Relaxed surfaces of TaSiAl (Fdd2)

Miller indices refer to the conventional cell with roughly a = 4.9 Å, b = 8.8 Å, c = 8.5 Å. A slab's termination, or an adsorbate's site, needn't be the most stable one. Unless it was free, the lattice is the bulk crystal's, which may come from another functional.

A (010) slab (8 Al, 8 Si and 8 Ta atoms), relaxed in r2SCAN:
24
Lattice="4.8768 0 0 -2.3503 4.2731 0 0 0 30.3608" pbc="T T F"
Al 2.304 1.564 7.392
Si -0.072 2.689 7.429
Ta 2.357 4.258 7.58
Ta 2.524 0 9.547
Al 0.051 1.46 9.72
Si 2.525 2.801 9.674
Al -1.135 3.623 11.834
Si 3.704 0.688 11.869
Ta 1.323 2.156 11.912
Ta -1.126 2.16 14.048
Si 1.26 0.709 14.08
Al 1.28 3.619 14.102
Ta 0.049 0.023 16.313
Al 2.456 1.483 16.259
Si 0.085 2.845 16.281
Ta 2.498 0.02 18.449
Al 0.04 1.486 18.527
Si 2.528 2.825 18.492
Al -1.124 3.597 20.641
Si 3.7 0.664 20.687
Ta 1.349 2.137 20.814
Ta 3.532 2.122 22.781
Si 1.103 0.552 22.932
Al 1.129 3.701 22.969

A (111) slab (16 Al, 16 Si and 16 Ta atoms), relaxed in r2SCAN with the first 20 atoms held:
48
Lattice="5.0669 0 0 2.4317 9.4456 0 0 0 30.287" pbc="T T F"
Al 2.635 2.945 12.554
Al 3.851 7.667 12.554
Ta 5.169 3.624 12.904
Ta 6.385 8.347 12.904
Ta 1.419 0.767 13.866
Ta 2.635 5.49 13.866
Si 3.953 1.38 14.182
Si 5.169 6.102 14.182
Si 1.419 3.245 15.144
Si 2.635 7.968 15.144
Al 3.953 3.819 15.439
Al 5.169 8.542 15.439
Al 5.271 0.962 16.401
Al 6.486 5.684 16.401
Ta 2.737 1.641 16.751
Ta 3.953 6.364 16.751
Ta 5.271 3.507 17.713
Ta 6.486 8.23 17.713
Si 2.737 4.12 18.029
Si 3.953 8.842 18.029
Si 4.889 2.322 7.471
Al 2.24 3.227 7.769
Al 2.98 7.947 7.934
Al 3.807 0.24 8.72
Al 5.113 4.85 8.663
Ta 1.286 0.91 9.131
Ta 2.553 5.618 9.178
Ta 4.992 7.396 9.834
Ta 3.802 2.75 9.947
Si 1.275 3.359 10.384
Si 2.46 8.103 10.415
Si 2.61 0.465 11.289
Si 3.823 5.185 11.336
Al 5.128 1.09 11.597
Al 6.33 5.816 11.606
Si 4.12 1.261 19.022
Si 5.287 5.998 18.988
Al 1.581 1.843 19.288
Al 2.754 6.574 19.3
Al 5.321 8.422 20.059
Al 4.008 3.734 20.316
Ta 1.485 4.439 20.649
Ta 2.813 9.131 20.795
Ta 2.941 1.398 21.534
Ta 4.207 6.268 21.496
Si 5.554 2.222 21.696
Si 6.791 6.735 21.872
Si 5.19 8.492 22.48

A (113) slab (10 Al, 10 Si and 10 Ta atoms), relaxed in r2SCAN with the first 12 atoms held:
30
Lattice="5.0669 0 0 -1.4194 7.7307 0 0 0 24.942" pbc="T T F"
Al 1.318 2.333 10.388
Si 2.533 4.939 10.433
Ta -1.318 7.522 10.442
Ta 2.635 0.931 12.204
Al 3.851 3.473 12.15
Si 0 6.079 12.196
Al 2.533 6.43 12.738
Si 0.102 1.305 12.783
Ta 1.318 3.888 12.792
Si 2.635 2.445 14.546
Al 0 7.569 14.5
Ta 3.851 5.028 14.554
Al 0.112 3.152 7.388
Ta 3.862 0.628 7.642
Si 1.361 5.532 7.583
Al 3.848 6.043 7.963
Si 1.316 0.955 8.068
Ta 2.669 3.353 8.197
Ta -0.019 4.581 9.831
Al 1.206 7.1 9.772
Si 3.878 1.981 9.947
Al 0.099 2.77 15.017
Si 1.303 5.434 15.083
Ta 3.961 0.258 15.196
Al 2.512 3.967 16.816
Si -1.143 6.581 16.841
Ta 1.376 1.42 16.863
Ta -0.019 4.297 17.308
Si 3.935 1.854 17.423
Al 1.37 6.77 17.377

A (110) slab (10 Al, 10 Si and 10 Ta atoms), relaxed in r2SCAN:
30
Lattice="5.0669 0 0 0 8.3958 0 0 0 23.5554" pbc="T T F"
Al 4.6 3.722 7.393
Al 2.43 5.52 7.357
Ta 2.324 8.289 7.499
Si 4.848 0.631 7.615
Si 2.11 2.56 7.56
Ta 4.959 6.457 7.55
Ta 1.182 4.191 9.531
Ta 3.781 2.149 9.577
Si 3.711 4.953 9.624
Al 1.235 1.31 9.681
Si 1.195 7.003 9.657
Al 3.711 7.65 9.658
Ta 0 0.011 11.778
Si 2.533 0.72 11.778
Si 0 2.789 11.778
Al 2.533 3.46 11.778
Al 0 5.497 11.778
Ta 2.533 6.299 11.778
Al 3.832 1.31 13.874
Si 1.356 4.953 13.931
Si 3.872 7.003 13.898
Al 1.356 7.65 13.898
Ta 1.286 2.149 13.978
Ta 3.885 4.191 14.024
Si 0.219 0.631 15.94
Si 2.957 2.56 15.996
Ta 0.108 6.457 16.005
Ta 2.743 8.289 16.056
Al 0.467 3.722 16.162
Al 2.637 5.52 16.198

A (110) slab (8 Al, 8 Si and 8 Ta atoms), relaxed in RPBE:
24
Lattice="5.1207 0 0 0 8.4874 0 0 0 21.4631" pbc="T T F"
Al 2.15 3.778 7.293
Al 0.017 5.636 7.292
Si 2.515 0.632 7.598
Si 4.63 2.517 7.558
Ta 2.583 6.524 7.606
Ta 5.085 8.4 7.587
Ta 1.334 2.173 9.507
Ta 3.825 4.234 9.451
Si 1.26 5.012 9.553
Si 3.967 7.07 9.726
Al 3.898 1.285 9.785
Al 1.386 7.745 9.781
Si 2.584 2.826 11.737
Al 0.044 3.501 11.682
Al 2.653 5.529 11.678
Si 0.17 0.768 11.91
Ta 0.096 6.417 11.956
Ta 2.726 8.478 12.012
Ta 3.967 2.28 13.857
Ta 1.466 4.157 13.876
Si 4.036 4.876 13.865
Si 1.921 6.761 13.905
Al 1.413 1.392 14.171
Al 4.401 8.021 14.17

A (110) slab with H added as an adsorbate (8 Al, 1 H, 8 Si and 8 Ta atoms), relaxed in RPBE with the first 12 atoms held:
25
Lattice="5.1207 0 0 0 8.4874 0 0 0 21.4631" pbc="T T F"
Al 2.15 3.778 6.043
Al 0.017 5.636 6.042
Si 2.515 0.632 6.348
Si 4.63 2.517 6.308
Ta 5.085 8.4 6.337
Ta 2.583 6.524 6.356
Ta 3.825 4.234 8.201
Ta 1.334 2.173 8.257
Si 1.26 5.012 8.303
Al 3.898 1.285 8.535
Si 3.967 7.07 8.476
Al 1.386 7.745 8.531
Al 0.089 3.521 10.433
Al 2.65 5.538 10.447
Si 2.622 2.832 10.472
Si 0.173 0.77 10.621
Ta 0.092 6.452 10.697
Ta 2.733 8.463 10.768
Ta 3.986 2.325 12.618
Si 4.127 4.922 12.561
Ta 1.544 4.091 12.67
Si 1.846 6.763 12.707
Al 1.386 1.294 12.852
Al 4.372 8.012 12.938
H 2.476 2.687 13.803

A (110) slab with H added as an adsorbate (8 Al, 1 H, 8 Si and 8 Ta atoms), relaxed in RPBE with the first 12 atoms held:
25
Lattice="5.1207 0 0 0 8.4874 0 0 0 21.4631" pbc="T T F"
Al 2.15 3.778 6.043
Al 0.017 5.636 6.042
Si 2.515 0.632 6.348
Si 4.63 2.517 6.308
Ta 5.085 8.4 6.337
Ta 2.583 6.524 6.356
Ta 3.825 4.234 8.201
Ta 1.334 2.173 8.257
Si 1.26 5.012 8.303
Al 3.898 1.285 8.535
Si 3.967 7.07 8.476
Al 1.386 7.745 8.531
Al 0.054 3.508 10.424
Al 2.649 5.543 10.422
Si 2.597 2.834 10.506
Si 0.178 0.771 10.638
Ta 0.106 6.412 10.705
Ta 2.729 8.482 10.756
Ta 1.422 4.219 12.614
Si 3.984 4.866 12.574
Ta 3.969 2.261 12.659
Si 1.929 6.812 12.66
Al 1.434 1.424 12.911
Al 4.427 8.021 12.896
H 2.929 1.463 14.031

A (010) slab (4 Al, 4 Si and 4 Ta atoms), relaxed in RPBE:
12
Lattice="4.9304 0 0 -2.375 4.3206 0 0 0 21.5951" pbc="T T F"
Al -0.168 1.451 7.35
Si 2.629 3.024 7.415
Ta 2.405 0.092 7.604
Ta 1.312 2.05 9.529
Si 3.794 0.711 9.697
Al -1.195 3.523 9.77
Al 1.27 3.523 11.825
Si 1.329 0.711 11.898
Ta 3.777 2.05 12.066
Ta 4.87 0.092 13.991
Al 2.297 1.451 14.245
Si 0.164 3.024 14.18

A (010) slab with H added as an adsorbate (8 Al, 1 H, 8 Si and 8 Ta atoms), relaxed in RPBE with the first 12 atoms held:
25
Lattice="2.5553 4.3206 0 -7.3054 4.3206 0 0 0 21.5951" pbc="T T F"
Al -0.168 1.451 6.1
Al -2.543 5.771 6.1
Si -2.301 3.024 6.165
Si -4.676 7.345 6.165
Ta -4.9 4.412 6.354
Ta 0.03 4.412 6.354
Ta -5.993 6.371 8.279
Ta -1.063 6.371 8.279
Si -1.136 0.711 8.447
Si -3.511 5.032 8.447
Al -1.195 3.523 8.52
Al -3.57 7.843 8.52
Al -3.61 3.51 10.599
Al 1.319 3.523 10.573
Si -5.931 5.033 10.649
Si -1.02 5.031 10.667
Ta -1.103 2.04 10.816
Ta -3.497 6.365 10.786
Ta -0.005 0.111 12.743
Ta -2.426 4.452 12.815
Si 0.221 3.033 12.913
Si -4.85 3.073 12.867
Al -0.064 5.796 12.977
Al -4.88 5.774 13.067
H -3.495 5.233 14.195

A (010) slab with H added as an adsorbate (8 Al, 1 H, 8 Si and 8 Ta atoms), relaxed in RPBE with the first 12 atoms held:
25
Lattice="2.5553 4.3206 0 -7.3054 4.3206 0 0 0 21.5951" pbc="T T F"
Al -0.168 1.451 6.1
Al -2.543 5.771 6.1
Si -2.301 3.024 6.165
Si -4.676 7.345 6.165
Ta -4.9 4.412 6.354
Ta 0.03 4.412 6.354
Ta -5.993 6.371 8.279
Ta -1.063 6.371 8.279
Si -1.136 0.711 8.447
Si -3.511 5.032 8.447
Al -1.195 3.523 8.52
Al -3.57 7.843 8.52
Al -3.684 3.526 10.557
Al 1.275 3.529 10.562
Si -1.051 5.024 10.634
Si -6 5.042 10.693
Ta -1.171 2.062 10.794
Ta -3.543 6.358 10.823
Ta -2.468 4.414 12.73
Ta 2.512 4.313 12.815
Si -4.724 2.963 12.901
Si 0.157 3.074 12.868
Al -0.068 5.749 12.97
Al -5.051 5.726 13.09
H -6.364 4.848 14.3
